Relaxed crystal structures

Zr3N4 (C2/m), no spin, relaxed in r2SCAN:
{"group": "C2/m", "cell": {"a": 10.699, "b": 3.243, "c": 5.702, "beta": 105.89}, "sites": [["N", "4i", 0.1567, 0, 0.3391], ["N", "4i", 0.3803, 0, 0.1082], ["Zr", "2a", 0, 0, 0], ["Zr", "4i", 0.2267, 0, 0.726]]}

Zr4Nb3N8 (P-1), no spin, relaxed in r2SCAN:
{"group": "P-1", "cell": {"a": 5.416, "b": 5.523, "c": 6.358, "alpha": 89.99, "beta": 107.02, "gamma": 100.3}, "sites": [["Nb", "1a", 0, 0, 0], ["Nb", "2i", 0.0043, 0.4971, 0.2643], ["Zr", "2i", 0.4667, 0.244, 0.8629], ["Zr", "2i", 0.4879, 0.2348, 0.3747], ["N", "2i", 0.2454, 0.3889, 0.065], ["N", "2i", 0.2489, 0.3833, 0.5589], ["N", "2i", 0.2499, 0.8597, 0.3032], ["N", "2i", 0.2551, 0.863, 0.8218]]}
